Relaxed structures: Cmcm BaPdS2(110) on P-3m1 MgI2(0001)

4 cells of BaPdS2(110) on 9 of MgI2(0001), with [1-14] along [11-20]; the film is strained by −1.4% and −3.7% in the plane and +1.8% along its normal. The learned potential PET-MAD placed the film on the substrate, for up to three pairs of terminations. DFT then relaxed up to 6 Å on each side of the interface, with the rest of the substrate held and the rest of the film rigid, and the same atoms of each slab alone.

The interface (32 Ba, 54 I, 27 Mg, 32 Pd and 64 S atoms), relaxed in r2SCAN+rVV10:
209
Lattice="12.466 0 0 -6.233 10.7959 0 0 0 56" pbc="T T F"
I 2.075 1.196 7.181
I 6.23 1.196 7.181
I 10.385 1.196 7.181
I -0.003 4.794 7.181
I 4.152 4.794 7.181
I 8.308 4.794 7.181
I -2.081 8.393 7.181
I 2.075 8.393 7.181
I 6.23 8.393 7.181
Mg 2.073 3.593 8.835
Mg 6.228 3.593 8.835
Mg 10.383 3.593 8.835
Mg -0.005 7.192 8.835
Mg 4.15 7.192 8.835
Mg 8.306 7.192 8.835
Mg -2.083 10.79 8.835
Mg 2.073 10.79 8.835
Mg 6.228 10.79 8.835
I -0.005 2.395 10.496
I 4.151 2.395 10.496
I 8.306 2.395 10.496
I -2.083 5.993 10.496
I 2.073 5.993 10.496
I 6.228 5.993 10.496
I -4.16 9.592 10.496
I -0.005 9.592 10.496
I 4.151 9.592 10.496
I 2.078 1.2 14.016
I 6.233 1.2 14.016
I 10.388 1.2 14.016
I 0 4.798 14.016
I 4.155 4.798 14.016
I 8.311 4.798 14.016
I -2.078 8.397 14.016
I 2.078 8.397 14.016
I 6.233 8.397 14.016
Mg 0 0 15.681
Mg 4.155 0 15.681
Mg 8.311 0 15.681
Mg -2.078 3.599 15.681
Mg 2.078 3.599 15.681
Mg 6.233 3.599 15.681
Mg -4.155 7.197 15.681
Mg 0 7.197 15.681
Mg 4.155 7.197 15.681
I 0 2.399 17.347
I 4.155 2.399 17.347
I 8.311 2.399 17.347
I -2.078 5.998 17.347
I 2.078 5.998 17.347
I 6.233 5.998 17.347
I -4.155 9.596 17.347
I 0 9.596 17.347
I 4.155 9.596 17.347
I 10.378 1.198 20.788
I 0.035 4.785 20.814
I -2.128 8.418 20.846
I 2.118 8.364 20.82
I 2.089 1.183 20.882
I 6.215 1.21 20.867
I 4.161 4.792 20.883
I 8.292 4.804 20.875
I 6.254 8.384 20.892
Mg -2.049 3.6 22.444
Mg -0.029 7.213 22.423
Mg 2.081 10.763 22.446
Mg 12.434 0.016 22.502
Mg 2.096 3.56 22.55
Mg 4.169 0.002 22.569
Mg 6.197 3.614 22.574
Mg 4.203 7.186 22.563
Mg 8.312 7.178 22.584
I 8.337 2.378 24.133
I -2.023 5.994 24.147
I 0.031 9.545 24.13
I -0.049 2.402 24.151
I 2.064 6.004 24.154
I 4.135 9.624 24.164
I 4.152 2.385 24.269
I 6.241 5.993 24.282
I -4.157 9.6 24.268
S 1.323 2.544 27.458
S 9.016 5.282 27.46
S 4.406 7.943 27.454
S -0.344 10.707 27.469
Ba -1.88 7.952 27.595
Ba 5.937 10.635 27.592
Ba 7.467 2.559 27.68
Ba 2.829 5.235 27.666
S 9.233 0.173 28.491
S -0.123 5.573 28.484
S 7.677 8.282 28.538
S 4.57 2.899 28.587
Pd 0.157 3.351 29.32
Pd -2.175 4.706 29.336
Pd 3.274 8.756 29.335
Pd 0.937 10.102 29.329
Pd 4.833 0.674 29.395
Pd 2.51 2.012 29.389
Pd 7.946 6.064 29.377
Pd 5.62 7.402 29.369
S 0.449 1.173 30.211
S 3.575 6.589 30.247
S -1.097 9.265 30.215
S 8.266 3.886 30.256
S -0.962 4.091 31.287
S 6.819 6.804 31.339
S 2.14 9.496 31.291
S 3.7 1.401 31.362
Ba 9.921 1.353 31.435
Ba 0.558 6.759 31.432
Ba -4.109 9.46 31.448
Ba 5.239 4.061 31.479
Ba 1.115 2.317 33.163
Ba 8.907 5.016 33.163
Ba 4.232 7.715 33.163
Ba -0.443 10.414 33.163
S 7.334 2.286 33.28
S 2.659 4.985 33.28
S -2.016 7.684 33.28
S 5.776 10.383 33.28
S 10.578 2.527 34.43
S 5.903 5.226 34.43
S 1.228 7.925 34.43
S -3.447 10.624 34.43
Pd 10.863 0.3 35.221
Pd 8.522 1.644 35.216
Pd 6.188 2.999 35.221
Pd 3.847 4.343 35.216
Pd 1.514 5.698 35.221
Pd -0.827 7.042 35.216
Pd -3.161 8.397 35.221
Pd -5.502 9.741 35.216
S 6.465 0.769 36.006
S 1.79 3.468 36.006
S -2.885 6.167 36.006
S 4.906 8.866 36.006
S 9.712 1.012 37.157
S 5.037 3.711 37.157
S 0.362 6.41 37.157
S -4.313 9.109 37.157
Ba 3.465 0.978 37.271
Ba -1.21 3.677 37.271
Ba 6.581 6.376 37.271
Ba 1.907 9.075 37.271
Ba 7.114 1.911 38.989
Ba 2.439 4.61 38.989
Ba -2.235 7.309 38.989
Ba 5.556 10.008 38.989
S 0.867 1.88 39.106
S 8.658 4.579 39.106
S 3.983 7.278 39.106
S -0.692 9.977 39.106
S 4.11 2.122 40.256
S -0.564 4.821 40.256
S 7.227 7.519 40.256
S 2.552 10.218 40.256
Pd 2.055 1.239 41.041
Pd -0.279 2.593 41.046
Pd 9.846 3.938 41.041
Pd 7.512 5.292 41.046
Pd 5.171 6.636 41.041
Pd 2.838 7.991 41.046
Pd 0.497 9.335 41.041
Pd -1.837 10.69 41.046
S -0.003 0.363 41.831
S 7.789 3.062 41.831
S 3.114 5.761 41.831
S -1.561 8.46 41.831
S 3.244 0.607 42.982
S -1.43 3.305 42.982
S 6.361 6.005 42.982
S 1.686 8.703 42.982
Ba 9.463 0.573 43.097
Ba 4.789 3.272 43.097
Ba 0.114 5.971 43.097
Ba -4.561 8.669 43.097
Ba 0.675 1.548 44.783
Ba 8.467 4.247 44.783
Ba 3.792 6.946 44.783
Ba -0.883 9.645 44.783
S 6.888 1.514 44.926
S 2.213 4.213 44.926
S -2.462 6.912 44.926
S 5.33 9.611 44.926
S 10.141 1.755 46.04
S 5.466 4.454 46.04
S 0.791 7.153 46.04
S -3.884 9.852 46.04
Pd 8.098 0.914 46.898
Pd 5.778 2.273 46.906
Pd 3.423 3.613 46.898
Pd 1.103 4.972 46.906
Pd -1.252 6.312 46.898
Pd -3.572 7.671 46.906
Pd 6.539 9.011 46.898
Pd 4.22 10.37 46.906
S 6.027 0.038 47.701
S 1.352 2.737 47.701
S 9.144 5.436 47.701
S 4.469 8.135 47.701
Ba 3.114 0.395 48.638
Ba -1.561 3.094 48.638
Ba 6.231 5.793 48.638
Ba 1.556 8.492 48.638
S 9.341 0.371 48.823
S 4.667 3.07 48.823
S -0.008 5.769 48.823
S -4.683 8.468 48.823

The strained slab of Cmcm BaPdS2(110) alone (32 Ba, 32 Pd and 64 S atoms), relaxed in r2SCAN+rVV10:
128
Lattice="12.466 0 0 -6.233 10.7959 0 0 0 34.56" pbc="T T F"
S 1.257 2.558 6.601
S 9.047 5.257 6.601
S 4.374 7.956 6.601
S -0.301 10.655 6.601
Ba 7.479 2.535 6.795
Ba 2.804 5.234 6.794
Ba -1.871 7.933 6.794
Ba 5.921 10.632 6.795
S 9.236 0.183 7.69
S 4.561 2.881 7.689
S -0.114 5.58 7.689
S 7.678 8.28 7.689
Pd 4.827 0.655 8.503
Pd 2.499 2 8.504
Pd 0.152 3.354 8.504
Pd -2.177 4.699 8.503
Pd 7.943 6.053 8.504
Pd 5.615 7.398 8.504
Pd 3.269 8.752 8.504
Pd 0.94 10.097 8.504
S 0.458 1.174 9.381
S 8.249 3.873 9.381
S 3.574 6.571 9.381
S -1.101 9.27 9.38
S 3.705 1.399 10.467
S -0.972 4.098 10.466
S 6.821 6.797 10.467
S 2.145 9.496 10.467
Ba 9.915 1.362 10.613
Ba 5.241 4.062 10.61
Ba 0.566 6.76 10.611
Ba -4.108 9.46 10.611
Ba 1.125 2.332 12.315
Ba 8.916 5.031 12.315
Ba 4.241 7.73 12.315
Ba -0.434 10.429 12.315
S 7.343 2.301 12.432
S 2.668 5 12.432
S -2.007 7.699 12.432
S 5.785 10.398 12.432
S 10.586 2.543 13.582
S 5.912 5.242 13.582
S 1.237 7.941 13.582
S -3.438 10.64 13.582
Pd 10.872 0.315 14.373
Pd 8.531 1.66 14.368
Pd 6.197 3.014 14.373
Pd 3.857 4.359 14.368
Pd 1.523 5.713 14.373
Pd -0.818 7.058 14.368
Pd -3.152 8.412 14.373
Pd -5.493 9.757 14.368
S 6.474 0.784 15.158
S 1.799 3.483 15.158
S -2.876 6.182 15.158
S 4.915 8.881 15.158
S 9.721 1.028 16.309
S 5.046 3.727 16.309
S 0.371 6.425 16.309
S -4.304 9.124 16.309
Ba 3.474 0.994 16.423
Ba -1.201 3.693 16.423
Ba 6.59 6.392 16.423
Ba 1.916 9.091 16.423
Ba 7.123 1.926 18.141
Ba 2.448 4.625 18.141
Ba -2.226 7.324 18.141
Ba 5.565 10.023 18.141
S 0.876 1.895 18.258
S 8.667 4.594 18.258
S 3.992 7.293 18.258
S -0.683 9.992 18.258
S 4.119 2.137 19.407
S -0.555 4.836 19.407
S 7.236 7.535 19.407
S 2.561 10.234 19.407
Pd 2.064 1.254 20.193
Pd -0.27 2.608 20.198
Pd 9.855 3.953 20.193
Pd 7.521 5.307 20.198
Pd 5.18 6.652 20.193
Pd 2.847 8.006 20.198
Pd 0.506 9.351 20.193
Pd -1.828 10.705 20.198
S 0.006 0.379 20.983
S 7.798 3.078 20.983
S 3.123 5.777 20.983
S -1.552 8.475 20.983
S 3.253 0.622 22.134
S -1.421 3.321 22.134
S 6.37 6.02 22.134
S 1.695 8.719 22.134
Ba 9.473 0.588 22.248
Ba 4.798 3.287 22.248
Ba 0.123 5.986 22.248
Ba -4.552 8.685 22.248
Ba 0.684 1.563 23.935
Ba 8.476 4.262 23.935
Ba 3.801 6.961 23.935
Ba -0.874 9.66 23.935
S 6.897 1.53 24.078
S 2.222 4.228 24.078
S -2.453 6.928 24.078
S 5.339 9.626 24.078
S 10.149 1.77 25.192
S 5.475 4.469 25.192
S 0.8 7.168 25.192
S -3.875 9.867 25.192
Pd 8.107 0.929 26.05
Pd 3.432 3.628 26.05
Pd -1.243 6.327 26.05
Pd 6.548 9.026 26.05
Pd 5.787 2.288 26.058
Pd 1.112 4.987 26.058
Pd -3.563 7.686 26.058
Pd 4.229 10.385 26.058
S 6.036 0.053 26.853
S 1.361 2.752 26.853
S 9.152 5.451 26.853
S 4.478 8.15 26.853
Ba 3.123 0.41 27.79
Ba -1.552 3.109 27.79
Ba 6.24 5.808 27.79
Ba 1.565 8.507 27.79
S 9.35 0.386 27.974
S 4.676 3.085 27.974
S 0.001 5.784 27.974
S -4.674 8.483 27.974
